Relaxed point defects in NaGaGe2Se6 (Cc)

Each is one defect in a periodic cell, named by the atoms that it adds and removes. Nearby atoms may have rearranged, and its site needn't be the most stable one. Unless it was free, the lattice is the bulk crystal's, which may come from another functional.

One interstitial Ga atom (Ga7Ge12Na6Se36, charge +2, atomic moments summing to 0.6 μB), relaxed in r2SCAN+rVV10:
61
Lattice="10.868 -6.2864 -0.2567 10.868 6.2864 -0.2567 -3.8904 0 11.9963" pbc="T T T"
Se 12.383 3.059 0.128
Se 8.831 -3.182 0.182
Se 5.039 2.956 0.268
Na 17.929 0.752 0.542
Na 10.585 0.729 0.708
Na 3.429 0.509 0.827
Se 12.851 -1.174 1.444
Se 9.33 5.207 1.575
Se 5.683 -1.244 1.669
Ge 12.681 3.172 2.443
Ge 9.044 -3.029 2.504
Ge 5.449 3.193 2.548
Se 11.262 -4.02 2.71
Se 14.833 2.178 2.729
Ge 14.328 -0.123 2.932
Se 7.574 2.195 2.878
Se 16.615 -0.832 2.952
Se 9.384 -0.778 3.18
Ge 7.062 -0.112 3.213
Se 2.191 -0.837 3.347
Ge -0.083 -0.107 3.397
Se 7.412 -4.108 3.79
Se 10.997 2.199 3.763
Se 3.806 2.111 3.925
Ga 12.499 -3.129 4.936
Se 13.46 -0.693 5.11
Se 6.123 -0.698 5.298
Se 9.902 5.664 5.255
Ga 8.759 -4.855 5.635
Ga 12.35 1.511 5.62
Ga 5.223 1.462 5.832
Se 14.113 3.093 6.036
Se 10.173 -2.885 6.155
Se 6.783 3.246 6.225
Na 15.986 -0.692 6.771
Na 8.554 -0.486 6.881
Na 1.545 -0.842 7.014
Se 7.339 -5.071 7.545
Se 10.932 1.168 7.502
Se 3.65 1.17 7.617
Ge 10.756 -3.179 8.473
Ge 3.48 -3.221 8.643
Se 12.911 -2.196 8.624
Ge 7.09 3.112 8.555
Se 9.254 4.099 8.769
Se 5.604 -2.154 8.853
Ge 12.377 0.097 9.045
Se 14.68 0.801 9.063
Ge 5.057 0.135 9.231
Se 0.204 0.814 9.24
Se 7.368 0.838 9.226
Ge -2.11 0.113 9.351
Se 9.057 -2.222 9.739
Se 5.437 4.087 9.894
Se 1.805 -2.252 9.966
Se 11.444 0.627 11.136
Se 7.847 -5.587 11.182
Se 4.11 0.714 11.299
Ga 10.471 -1.525 11.576
Ga 6.902 4.826 11.68
Ga 3.254 -1.482 11.76

One interstitial Ge atom (Ga6Ge13Na6Se36, charge +4), relaxed in r2SCAN+rVV10:
61
Lattice="10.868 -6.2864 -0.2567 10.868 6.2864 -0.2567 -3.8904 0 11.9963" pbc="T T T"
Ga 14.389 -1.611 -0.312
Na 17.869 -0.712 -0.072
Se 12.77 3.223 0.039
Ge 15.999 2.855 0.266
Se 5.221 3.052 0.345
Se 7.718 -3.558 0.513
Na 10.962 0.766 0.556
Na 3.118 1.074 1.252
Se 5.441 -0.844 1.452
Se 13.01 -1.123 1.574
Se 9.486 4.722 1.577
Ge 12.824 3.307 2.408
Se 10.889 -4.19 2.581
Ge 8.706 -3.288 2.723
Se 15.035 2.325 2.75
Ge 5.497 3.214 2.698
Se 16.852 -0.768 2.897
Se 7.597 2.093 2.888
Se 9.206 -0.981 2.967
Ge 14.554 -0.09 3.038
Ge 6.971 -0.162 3.254
Ge -0.24 -0.219 3.403
Se 2.129 -0.733 3.456
Se 11.201 2.093 3.575
Se 3.768 2.382 4.036
Se 7.226 -4.055 4.301
Se 13.688 -0.484 5.18
Se 9.673 5.52 5.218
Se 6.019 -0.689 5.312
Ga 12.524 1.587 5.552
Ga 8.911 -4.855 5.833
Ga 5.219 1.543 5.805
Se 10.602 -3.147 6.114
Se 6.896 3.247 6.211
Se 3.022 -2.768 6.412
Na 8.735 -0.782 6.579
Na 16.148 -0.673 6.718
Na 1.354 -0.351 6.849
Se 10.933 1.215 7.338
Se 7.449 -5.07 7.712
Se 3.758 1.235 7.703
Ge 10.844 -3.192 8.446
Ge 7.211 3.079 8.524
Ge 3.475 -3.143 8.674
Se 12.967 -2.119 8.721
Se 9.348 4.113 8.85
Ge 12.363 0.165 8.863
Se 14.656 0.865 8.984
Se 7.527 0.775 9.116
Se 5.584 -2.201 9.203
Ge 5.206 0.164 9.206
Ge -2.018 0.152 9.508
Se 0.285 0.855 9.459
Se 9.168 -2.155 9.759
Se 5.575 4.027 9.922
Se 1.726 -2.164 10.097
Se 11.286 0.662 10.988
Se 7.808 -5.523 11.276
Se 4.371 0.811 11.344
Ga 3.268 -1.211 11.743
Ga 7.047 4.827 11.668

One interstitial Ge atom (Ga6Ge13Na6Se36, charge +2), relaxed in r2SCAN+rVV10:
61
Lattice="10.868 -6.2864 -0.2567 10.868 6.2864 -0.2567 -3.8904 0 11.9963" pbc="T T T"
Se 12.396 3.083 0.139
Se 8.871 -3.206 0.191
Se 5.091 2.979 0.238
Na 17.922 0.765 0.558
Na 10.59 0.76 0.7
Na 3.469 0.539 0.836
Se 12.837 -1.182 1.397
Se 9.363 5.265 1.607
Se 5.699 -1.26 1.653
Ge 9.076 -3.025 2.513
Ge 5.48 3.18 2.529
Ge 12.677 3.181 2.455
Se 14.81 2.143 2.746
Se 11.319 -3.961 2.825
Se 16.59 -0.837 2.948
Ge 14.295 -0.163 2.912
Se 7.605 2.195 2.862
Se 9.394 -0.765 3.163
Ge 7.071 -0.113 3.196
Se 2.23 -0.837 3.368
Ge -0.031 -0.073 3.428
Se 7.415 -4.124 3.746
Se 10.981 2.222 3.772
Se 3.852 2.1 3.864
Se 13.381 -0.751 5.081
Ge 12.46 -3.227 5.212
Se 6.14 -0.713 5.28
Se 9.943 5.722 5.285
Ga 8.714 -4.837 5.63
Ga 12.335 1.503 5.611
Ga 5.226 1.448 5.789
Se 14.141 3.037 6.019
Se 10.022 -2.79 6.163
Se 6.788 3.229 6.235
Na 15.946 -0.727 6.712
Na 8.507 -0.391 6.91
Na 1.57 -0.891 7.041
Se 7.293 -5.105 7.532
Se 10.933 1.191 7.504
Se 3.665 1.149 7.597
Ge 10.681 -3.153 8.451
Ge 3.499 -3.245 8.63
Se 12.864 -2.209 8.559
Ge 7.071 3.119 8.572
Se 5.622 -2.168 8.823
Se 9.24 4.1 8.78
Ge 12.381 0.097 9.025
Se 14.69 0.772 9.045
Ge 5.069 0.117 9.22
Se 0.177 0.841 9.184
Ge -2.125 0.117 9.337
Se 7.368 0.853 9.263
Se 9.022 -2.216 9.77
Se 5.429 4.1 9.924
Se 1.831 -2.265 9.955
Se 11.451 0.622 11.118
Se 7.869 -5.573 11.181
Se 4.116 0.691 11.287
Ga 10.489 -1.533 11.564
Ga 6.913 4.851 11.698
Ga 3.285 -1.509 11.758

One interstitial Ge atom (Ga6Ge13Na6Se36, charge +3, atomic moments summing to 0.7 μB), relaxed in r2SCAN+rVV10:
61
Lattice="10.868 -6.2864 -0.2567 10.868 6.2864 -0.2567 -3.8904 0 11.9963" pbc="T T T"
Na 17.84 -0.609 -0.015
Se 12.724 3.187 0.086
Ge 15.947 2.906 0.296
Se 5.225 3.066 0.345
Se 7.747 -3.542 0.504
Na 10.944 0.767 0.616
Na 3.141 1.073 1.244
Se 5.474 -0.779 1.476
Se 13.016 -1.116 1.554
Se 9.45 4.787 1.567
Ge 12.79 3.296 2.447
Se 10.911 -4.156 2.608
Ge 8.72 -3.257 2.696
Ge 5.5 3.232 2.696
Se 14.991 2.331 2.839
Se 16.824 -0.751 2.926
Se 7.62 2.159 2.922
Se 9.236 -0.952 2.978
Ge 14.527 -0.076 3.052
Ge 7.009 -0.106 3.244
Ge -0.252 -0.185 3.395
Se 2.106 -0.726 3.454
Se 11.156 2.104 3.619
Se 3.777 2.369 4.026
Se 7.236 -4.031 4.277
Se 13.635 -0.535 5.173
Se 9.667 5.539 5.21
Se 6.056 -0.675 5.296
Ga 12.503 1.551 5.565
Ga 8.891 -4.841 5.827
Ga 5.221 1.538 5.801
Se 10.584 -3.138 6.116
Se 6.891 3.242 6.218
Se 3.04 -2.827 6.377
Na 8.727 -0.8 6.615
Na 16.12 -0.687 6.703
Na 1.367 -0.414 6.841
Se 10.926 1.179 7.356
Se 7.428 -5.086 7.701
Se 3.767 1.212 7.7
Ge 10.831 -3.203 8.448
Ge 7.214 3.08 8.53
Ge 3.5 -3.153 8.648
Se 12.967 -2.153 8.714
Se 9.35 4.107 8.84
Ge 12.378 0.135 8.869
Se 14.67 0.848 8.964
Se 5.631 -2.21 9.085
Se 7.546 0.783 9.121
Ge 5.233 0.139 9.194
Se 0.284 0.834 9.42
Ge -2.021 0.135 9.488
Se 9.138 -2.228 9.772
Se 5.572 4.025 9.922
Se 1.782 -2.146 10.025
Se 11.357 0.623 10.992
Se 7.825 -5.545 11.27
Se 4.401 0.772 11.333
Ga 10.498 -1.596 11.647
Ga 3.254 -1.225 11.741
Ga 7.04 4.815 11.676

Se in place of one Na atom (Ga6Ge12Na5Se37, charge +1), loosely relaxed in r2SCAN+rVV10:
60
Lattice="10.868 -6.2864 -0.2567 10.868 6.2864 -0.2567 -3.8904 0 11.9963" pbc="T T T"
Ga 10.811 4.761 -0.255
Se 12.371 2.995 0.092
Se 8.705 -3.208 0.238
Se 4.649 2.638 0.286
Na 17.863 0.777 0.63
Na 10.557 0.7 0.835
Se 2.919 0.801 0.998
Se 12.785 -1.183 1.441
Se 9.271 5.154 1.522
Se 5.653 -1.168 1.694
Ge 12.706 3.122 2.406
Ge 9.011 -3.097 2.563
Ge 5.307 3.023 2.606
Se 11.174 -4.075 2.738
Se 14.854 2.146 2.668
Se 16.543 -0.95 2.772
Se 7.51 2.185 2.785
Ge 14.277 -0.152 2.97
Se 2.124 -0.828 3.199
Se 9.381 -0.822 3.212
Ge 7.083 -0.132 3.228
Ge -0.189 -0.078 3.364
Se 11.028 2.215 3.757
Se 7.377 -4.139 3.895
Se 3.714 2.161 4.055
Se 13.421 -0.673 5.1
Se 9.845 5.616 5.219
Se 6.186 -0.64 5.345
Ga 12.46 1.487 5.59
Ga 8.857 -4.802 5.7
Ga 5.238 1.514 5.819
Se 10.443 -3.017 6.072
Se 6.795 3.331 6.188
Se 3.156 -3.005 6.28
Na 15.923 -0.647 6.646
Na 8.697 -0.693 6.811
Na 1.478 -0.69 7.026
Se 10.949 1.159 7.451
Se 7.406 -5.143 7.625
Se 3.717 1.213 7.66
Ge 10.781 -3.159 8.377
Ge 7.182 3.149 8.489
Ge 3.46 -3.133 8.611
Se 12.931 -2.192 8.73
Se 9.378 4.058 8.796
Se 5.621 -2.157 8.878
Ge 12.368 0.097 9.012
Se 14.648 0.87 8.982
Ge 5.117 0.148 9.225
Se 7.42 0.872 9.158
Ge -1.937 0.077 9.328
Se 0.307 0.864 9.295
Se 9.019 -2.244 9.643
Se 5.594 4.294 9.801
Se 1.804 -2.195 9.976
Se 11.453 0.524 11.144
Se 7.974 -5.514 11.262
Se 4.185 0.721 11.309
Ga 10.32 -1.555 11.539
Ga 3.221 -1.44 11.802

Se in place of one Na atom (Ga6Ge12Na5Se37, charge -1), loosely relaxed in r2SCAN+rVV10:
60
Lattice="10.868 -6.2864 -0.2567 10.868 6.2864 -0.2567 -3.8904 0 11.9963" pbc="T T T"
Se 16.295 -2.945 -0.051
Se 8.538 -3.399 0.197
Se 12.295 3 0.204
Se 3.334 0.073 0.475
Na 17.709 0.538 0.721
Na 10.638 0.658 0.769
Se 12.94 -1.22 1.46
Se 9.254 5.116 1.566
Se 5.598 -1.163 1.67
Ge 9.028 -3.155 2.482
Ge 5.453 3.143 2.541
Ge 12.648 3.178 2.517
Se 11.182 -4.137 2.725
Se 14.81 2.166 2.708
Se 7.624 2.182 2.85
Se 9.414 -0.875 3.06
Se 16.596 -0.878 3.122
Ge 14.315 -0.145 3.056
Ge 7.115 -0.128 3.182
Ge -0.22 -0.126 3.425
Se 2.033 -0.897 3.605
Se 7.336 -4.045 3.841
Se 3.827 2.056 3.83
Se 10.992 2.1 3.777
Se 13.378 -0.713 5.147
Se 6.253 -0.652 5.327
Se 9.657 5.707 5.255
Ga 12.433 1.454 5.601
Ga 8.726 -4.692 5.7
Ga 5.214 1.491 5.724
Se 14.036 3.222 6.023
Se 10.253 -2.855 6.084
Se 6.777 3.279 6.228
Na 15.926 -0.673 6.591
Na 1.412 -0.737 6.863
Na 8.618 -0.609 6.981
Se 10.928 1.215 7.457
Se 7.258 -5.078 7.583
Se 3.695 1.182 7.591
Ge 10.697 -3.12 8.373
Ge 7.128 3.165 8.54
Ge 3.477 -3.15 8.601
Se 12.854 -2.128 8.669
Se 5.639 -2.149 8.84
Se 9.297 4.117 8.812
Ge 12.336 0.175 9.036
Se 14.647 0.849 8.966
Se 0.212 0.89 9.135
Ge 5.088 0.136 9.193
Se 7.387 0.89 9.236
Ge -2.072 0.154 9.325
Se 9.088 -2.193 9.809
Se 1.801 -2.144 9.89
Se 5.489 4.21 9.856
Se 11.372 0.786 11.091
Se 4.185 0.627 11.308
Se 8.165 -5.658 11.386
Ga 10.57 -1.447 11.593
Ga 6.901 4.804 11.734
Ga 3.169 -1.518 11.791

Se in place of one Na atom (Ga6Ge12Na5Se37, charge +2, atomic moments summing to 0.7 μB), loosely relaxed in r2SCAN+rVV10:
60
Lattice="10.868 -6.2864 -0.2567 10.868 6.2864 -0.2567 -3.8904 0 11.9963" pbc="T T T"
Ga 10.835 4.744 -0.252
Se 12.413 2.997 0.092
Se 8.686 -3.189 0.231
Se 4.651 2.669 0.275
Na 17.877 0.745 0.551
Na 10.553 0.713 0.824
Se 3.001 0.789 1.11
Se 12.776 -1.179 1.45
Se 9.281 5.154 1.508
Se 5.616 -1.205 1.691
Ge 12.705 3.109 2.412
Ge 9.027 -3.091 2.548
Ge 5.351 3.056 2.57
Se 14.854 2.144 2.698
Se 11.197 -4.078 2.754
Se 16.562 -0.934 2.776
Se 7.53 2.167 2.76
Ge 14.279 -0.159 2.974
Se 9.365 -0.822 3.221
Ge 7.066 -0.131 3.234
Se 2.105 -0.84 3.26
Ge -0.212 -0.084 3.373
Se 11.025 2.222 3.767
Se 7.395 -4.142 3.873
Se 3.729 2.168 3.994
Se 13.414 -0.697 5.095
Se 9.805 5.616 5.22
Se 6.15 -0.652 5.334
Ga 12.459 1.47 5.593
Ga 8.857 -4.785 5.719
Ga 5.221 1.509 5.819
Se 14.045 3.245 6.025
Se 10.45 -3.009 6.075
Se 6.763 3.342 6.179
Na 15.912 -0.606 6.655
Na 8.678 -0.691 6.813
Na 1.478 -0.702 6.971
Se 10.947 1.156 7.453
Se 3.685 1.223 7.644
Se 7.428 -5.145 7.661
Ge 10.79 -3.158 8.384
Ge 7.164 3.147 8.483
Ge 3.45 -3.134 8.616
Se 12.931 -2.186 8.751
Se 9.375 4.025 8.79
Se 5.602 -2.142 8.888
Ge 12.363 0.103 9.023
Se 14.64 0.88 9.019
Ge 5.091 0.162 9.212
Se 7.395 0.872 9.161
Ge -1.886 0.055 9.317
Se 0.346 0.855 9.277
Se 9.009 -2.263 9.641
Se 5.606 4.316 9.808
Se 1.78 -2.191 9.97
Se 11.426 0.54 11.145
Se 8.08 -5.559 11.299
Se 4.16 0.744 11.3
Ga 10.286 -1.529 11.531
Ga 3.206 -1.417 11.77

Se in place of one Ga atom (Ga5Ge12Na6Se37, charge +3), loosely relaxed in r2SCAN+rVV10:
60
Lattice="10.868 -6.2864 -0.2567 10.868 6.2864 -0.2567 -3.8904 0 11.9963" pbc="T T T"
Ga 14.436 -1.643 -0.27
Se 8.698 -3.297 0.162
Se 5.24 3 0.346
Se 12.529 3.051 0.333
Na 17.743 0.708 0.493
Na 10.626 0.633 0.86
Na 3.501 0.764 1.146
Se 12.86 -1.287 1.494
Se 9.419 4.995 1.528
Se 5.618 -1.198 1.637
Ge 9.01 -3.086 2.461
Se 14.713 2.144 2.553
Se 11.2 -4.045 2.71
Ge 5.443 3.181 2.696
Ge 12.605 3.232 2.701
Se 16.576 -0.792 3.009
Se 7.573 2.188 2.991
Ge 14.239 -0.166 3.051
Se 9.34 -0.825 3.156
Ge 7.032 -0.14 3.204
Se 2.162 -0.76 3.435
Ge -0.121 -0.015 3.388
Se 7.316 -4.049 3.753
Se 10.914 2.244 3.901
Se 3.768 2.269 4.056
Se 13.293 -0.694 5.13
Se 9.664 5.669 5.111
Se 6.086 -0.716 5.29
Ga 8.723 -4.722 5.568
Ga 12.427 1.484 5.651
Ga 5.239 1.461 5.815
Se 14.122 3.152 6.024
Se 10.199 -2.858 6.09
Na 15.935 -0.725 6.341
Se 6.924 3.195 6.294
Na 1.602 -0.694 6.629
Na 8.635 -0.395 6.599
Se 7.253 -5.162 7.435
Se 10.921 1.263 7.5
Se 3.811 1.258 7.753
Ge 10.8 -3.29 8.281
Ge 3.489 -3.226 8.618
Ge 7.104 3.024 8.607
Se 12.844 -2.189 8.689
Se 5.649 -2.226 8.834
Ge 12.307 0.114 9.006
Se 0.306 0.724 9.002
Se 14.626 0.759 9.015
Ge -2.039 0.269 9.178
Se 9.114 4.201 9.228
Ge 5.159 0.047 9.28
Se 7.485 0.771 9.311
Se 8.994 -2.633 9.942
Se 1.796 -2.259 9.918
Se 5.387 3.884 10.125
Se 8.295 -4.695 10.919
Se 11.206 0.548 11.047
Se 4.212 0.603 11.354
Se 7.022 4.796 11.635
Ga 3.201 -1.536 11.756

Se in place of one Ga atom (Ga5Ge12Na6Se37, charge +1), loosely relaxed in r2SCAN+rVV10:
60
Lattice="10.868 -6.2864 -0.2567 10.868 6.2864 -0.2567 -3.8904 0 11.9963" pbc="T T T"
Se 15.989 -3.239 0.038
Se 8.719 -3.27 0.178
Se 12.649 3.002 0.294
Na 17.867 0.675 0.622
Na 10.616 0.766 0.819
Na 3.468 0.709 1.014
Se 9.546 5.048 1.404
Se 12.884 -1.137 1.474
Se 5.652 -1.194 1.654
Ge 9.075 -3.085 2.479
Ge 5.44 3.178 2.615
Ge 12.743 3.186 2.638
Se 11.256 -4.046 2.724
Se 14.886 2.166 2.801
Se 7.591 2.199 2.882
Se 16.633 -0.836 3.01
Se 9.391 -0.808 3.135
Ge 14.323 -0.137 3.064
Ge 7.086 -0.115 3.191
Ge -0.047 -0.058 3.332
Se 2.229 -0.795 3.442
Se 7.398 -4.059 3.785
Se 11.013 2.204 3.838
Se 3.766 2.216 3.943
Se 13.363 -0.728 5.133
Se 9.706 5.616 5.059
Se 6.17 -0.674 5.29
Ga 8.805 -4.776 5.609
Ga 12.437 1.431 5.654
Ga 5.188 1.467 5.757
Se 10.372 -3.003 6.084
Se 14.064 3.174 6.055
Se 6.764 3.275 6.225
Na 15.827 -0.748 6.693
Na 1.445 -0.753 6.832
Na 8.677 -0.658 6.803
Se 7.276 -5.123 7.458
Se 10.919 1.215 7.504
Se 3.687 1.137 7.617
Ge 10.707 -3.174 8.399
Ge 6.894 3.063 8.538
Ge 3.461 -3.2 8.635
Se 12.844 -2.171 8.678
Se 5.62 -2.211 8.858
Ge 12.341 0.129 9.047
Se 14.653 0.812 9.036
Ge 5.089 0.073 9.207
Se 0.169 0.799 9.203
Se 7.386 0.822 9.169
Se 8.964 4.165 9.176
Ge -2.152 0.284 9.34
Se 9.048 -2.235 9.78
Se 1.779 -2.213 9.933
Se 5.171 3.877 9.903
Se 11.414 0.67 11.139
Se 7.907 -5.31 11.211
Se 4.179 0.64 11.301
Se 7.166 4.793 11.442
Ga 10.48 -1.498 11.608
Ga 3.217 -1.515 11.757

Se in place of one Ga atom (Ga5Ge12Na6Se37, charge +2, atomic moments summing to 0.7 μB), loosely relaxed in r2SCAN+rVV10:
60
Lattice="10.868 -6.2864 -0.2567 10.868 6.2864 -0.2567 -3.8904 0 11.9963" pbc="T T T"
Ga 14.346 -1.65 -0.296
Se 8.732 -3.285 0.162
Se 5.181 3.005 0.341
Se 12.713 3.258 0.321
Na 17.722 0.741 0.519
Na 10.649 0.771 0.775
Na 3.511 0.7 1.137
Se 12.849 -1.18 1.518
Se 9.585 5.124 1.466
Se 5.65 -1.22 1.637
Ge 9.071 -3.072 2.464
Se 14.816 2.173 2.65
Ge 5.45 3.193 2.669
Ge 12.712 3.294 2.693
Se 11.278 -3.967 2.754
Se 7.585 2.192 2.931
Se 16.622 -0.797 3.004
Se 9.363 -0.793 3.128
Ge 14.299 -0.135 3.068
Ge 7.053 -0.13 3.191
Ge -0.006 0.039 3.395
Se 2.267 -0.717 3.552
Se 7.365 -4.042 3.738
Se 10.99 2.233 3.812
Se 3.779 2.277 4.034
Se 13.348 -0.705 5.142
Se 9.713 5.688 5.08
Se 6.081 -0.732 5.257
Ga 8.73 -4.733 5.587
Ga 12.42 1.454 5.628
Ga 5.241 1.451 5.785
Se 14.087 3.147 6.043
Se 10.158 -2.859 6.149
Se 6.958 3.126 6.233
Na 15.892 -0.85 6.595
Na 1.554 -0.728 6.708
Na 8.569 -0.415 6.671
Se 7.258 -5.217 7.444
Se 10.893 1.246 7.465
Se 3.769 1.209 7.681
Ge 10.666 -3.273 8.385
Ge 3.447 -3.229 8.632
Ge 7.007 2.996 8.565
Se 12.757 -2.202 8.703
Se 5.61 -2.238 8.836
Ge 12.253 0.105 9.009
Se 0.256 0.725 9.043
Se 14.571 0.766 9.037
Ge 5.124 0.048 9.244
Ge -2.065 0.185 9.222
Se 9.071 4.107 9.161
Se 7.446 0.748 9.29
Se 5.239 3.883 9.826
Se 1.769 -2.245 9.937
Se 8.919 -2.665 10.005
Se 8.162 -5.064 11.05
Se 11.172 0.549 11.053
Se 4.176 0.623 11.315
Se 7.179 4.93 11.579
Ga 3.222 -1.536 11.746

Se in place of one Ge atom (Ga6Ge11Na6Se37, charge +2), loosely relaxed in r2SCAN+rVV10:
60
Lattice="10.868 -6.2864 -0.2567 10.868 6.2864 -0.2567 -3.8904 0 11.9963" pbc="T T T"
Ga 10.788 4.934 -0.196
Ga 7.141 -1.466 -0.13
Se 8.753 -3.21 0.187
Se 12.367 3.104 0.222
Se 5.06 2.957 0.263
Na 18.01 0.709 0.707
Na 10.476 0.824 0.789
Na 3.336 0.671 1.062
Se 12.836 -1.027 1.279
Se 5.626 -1.193 1.712
Se 9.31 5.123 1.683
Ge 9.065 -3.067 2.509
Ge 5.429 3.142 2.565
Ge 12.471 3.258 2.564
Se 11.221 -4.04 2.778
Se 16.56 -0.827 2.926
Se 7.585 2.204 2.875
Ge 14.229 -0.315 2.991
Se 14.669 2.203 3.023
Se 9.388 -0.795 3.141
Ge 7.092 -0.104 3.234
Se 2.095 -0.806 3.506
Ge -0.186 -0.016 3.487
Se 7.388 -4.079 3.801
Se 3.778 2.141 3.884
Se 10.925 2.191 3.944
Se 13.26 -0.991 5.002
Se 9.745 5.708 5.303
Se 6.269 -0.622 5.379
Se 14.571 2.599 5.354
Ga 12.525 1.231 5.498
Ga 8.763 -4.705 5.7
Ga 5.155 1.475 5.757
Se 10.292 -2.888 6.098
Na 15.922 -0.406 6.186
Se 6.602 3.378 6.226
Na 1.489 -0.889 6.86
Na 8.792 -0.441 6.99
Se 7.269 -5.046 7.56
Se 3.587 1.095 7.552
Se 11.423 1.292 7.614
Ge 10.705 -3.178 8.375
Ge 6.918 3.251 8.524
Se 3.53 -3.294 8.644
Se 12.933 -2.361 8.622
Se 5.629 -2.147 8.886
Se 9.102 4.124 8.867
Ge 12.71 -0.069 9.103
Ge 4.984 0.16 9.19
Se 15.12 0.454 9.159
Se 0.142 0.813 9.242
Se 7.25 0.995 9.257
Ge -2.162 0.182 9.36
Se 9.106 -2.106 9.719
Se 1.903 -2.213 9.943
Se 5.274 4.231 10.041
Se 11.68 0.604 11.116
Se 7.825 -5.517 11.217
Se 4.068 0.716 11.277
Ga 10.564 -1.487 11.545

Se in place of one Ge atom (Ga6Ge11Na6Se37, charge +1, atomic moments summing to 0.7 μB), loosely relaxed in r2SCAN+rVV10:
60
Lattice="10.868 -6.2864 -0.2567 10.868 6.2864 -0.2567 -3.8904 0 11.9963" pbc="T T T"
Ga 10.832 4.854 -0.244
Se 8.642 -3.241 0.154
Se 12.463 3.093 0.244
Se 5.041 2.986 0.283
Na 17.986 0.611 0.604
Na 10.557 0.827 0.768
Na 3.336 0.673 1.077
Se 12.848 -1.03 1.363
Se 9.337 5.078 1.634
Se 5.604 -1.171 1.675
Ge 9.039 -3.09 2.467
Ge 5.418 3.167 2.584
Ge 12.54 3.24 2.586
Se 11.205 -4.052 2.712
Se 16.563 -0.808 2.946
Se 7.577 2.213 2.85
Se 9.364 -0.814 3.095
Ge 14.246 -0.229 3.059
Se 14.705 2.241 3.131
Ge 7.071 -0.094 3.197
Ge -0.188 -0.035 3.442
Se 2.104 -0.794 3.494
Se 7.391 -4.107 3.791
Se 3.775 2.174 3.918
Se 10.925 2.179 3.901
Se 13.273 -0.939 5.063
Se 6.238 -0.622 5.336
Se 9.778 5.696 5.278
Ga 12.457 1.268 5.556
Se 14.435 2.705 5.639
Ga 8.771 -4.729 5.688
Ga 5.191 1.507 5.77
Se 10.31 -2.924 6.102
Se 6.689 3.353 6.242
Na 15.876 -0.52 6.413
Na 1.564 -0.842 6.833
Na 8.746 -0.536 6.944
Se 7.293 -5.086 7.563
Se 3.647 1.161 7.587
Se 11.18 1.249 7.568
Ge 10.719 -3.168 8.395
Ge 7.041 3.194 8.55
Se 3.543 -3.261 8.688
Se 12.914 -2.289 8.658
Se 5.741 -2.063 8.732
Se 9.214 4.107 8.851
Ge 12.543 0.007 9.075
Se 14.891 0.535 9.109
Ge 5.074 0.173 9.185
Se 0.164 0.826 9.243
Se 7.367 0.922 9.214
Ge -2.132 0.143 9.371
Se 9.081 -2.163 9.743
Se 1.81 -2.07 9.846
Se 5.413 4.096 10.011
Se 11.567 0.643 11.127
Se 7.846 -5.559 11.225
Se 4.145 0.701 11.283
Ga 10.514 -1.475 11.565
Ga 3.183 -1.445 11.785

Na in place of one Se atom (Ga6Ge12Na7Se35, charge +1), relaxed in r2SCAN+rVV10:
60
Lattice="10.868 -6.2864 -0.2567 10.868 6.2864 -0.2567 -3.8904 0 11.9963" pbc="T T T"
Se 12.048 2.912 0.127
Se 8.807 -3.156 0.19
Se 5.095 2.993 0.288
Na 17.963 0.796 0.704
Na 3.306 0.716 0.765
Na 10.57 0.576 1.012
Se 12.874 -1.209 1.447
Se 5.67 -1.11 1.607
Se 9.164 5.121 1.637
Ge 12.65 3.199 2.402
Ge 9.064 -3.071 2.525
Se 14.796 2.199 2.574
Ge 5.407 3.178 2.615
Se 11.207 -4.089 2.757
Se 7.579 2.221 2.871
Se 16.565 -0.804 2.959
Ge 14.268 -0.094 2.99
Se 2.124 -0.793 3.194
Ge 7.058 -0.075 3.229
Se 9.355 -0.818 3.272
Ge -0.181 -0.097 3.361
Se 7.369 -4.089 3.78
Se 10.993 2.29 3.783
Se 3.784 2.246 4.015
Se 13.286 -0.604 5.076
Se 9.83 5.626 5.226
Se 6.154 -0.591 5.335
Ga 8.734 -4.84 5.637
Ga 12.435 1.587 5.597
Ga 5.286 1.607 5.816
Se 10.29 -3.062 6.131
Se 6.874 3.436 6.186
Se 3.172 -2.947 6.265
Na 15.833 -0.655 6.414
Na 8.686 -0.659 6.81
Na 1.558 -0.506 6.887
Se 7.175 -5.177 7.447
Se 10.965 1.216 7.513
Se 3.806 1.276 7.684
Ge 10.585 -3.305 8.436
Ge 7.168 3.483 8.52
Ge 3.577 -3.13 8.567
Se 12.792 -2.305 8.616
Se 5.737 -2.098 8.839
Se 14.704 0.838 8.926
Ge 12.421 0.028 8.982
Se 7.555 1.101 9.073
Ge -2.444 -0.246 9.209
Ge 5.264 0.244 9.233
Se -0.104 0.601 9.236
Se 9.015 -2.205 9.79
Se 5.272 4.023 9.817
Se 1.96 -1.998 9.865
Na 10.332 2.876 10.13
Se 7.7 -5.792 11.085
Se 11.618 0.539 11.153
Se 4.33 0.769 11.336
Ga 10.469 -1.558 11.594
Ga 6.605 4.75 11.69
Ga 3.341 -1.376 11.788
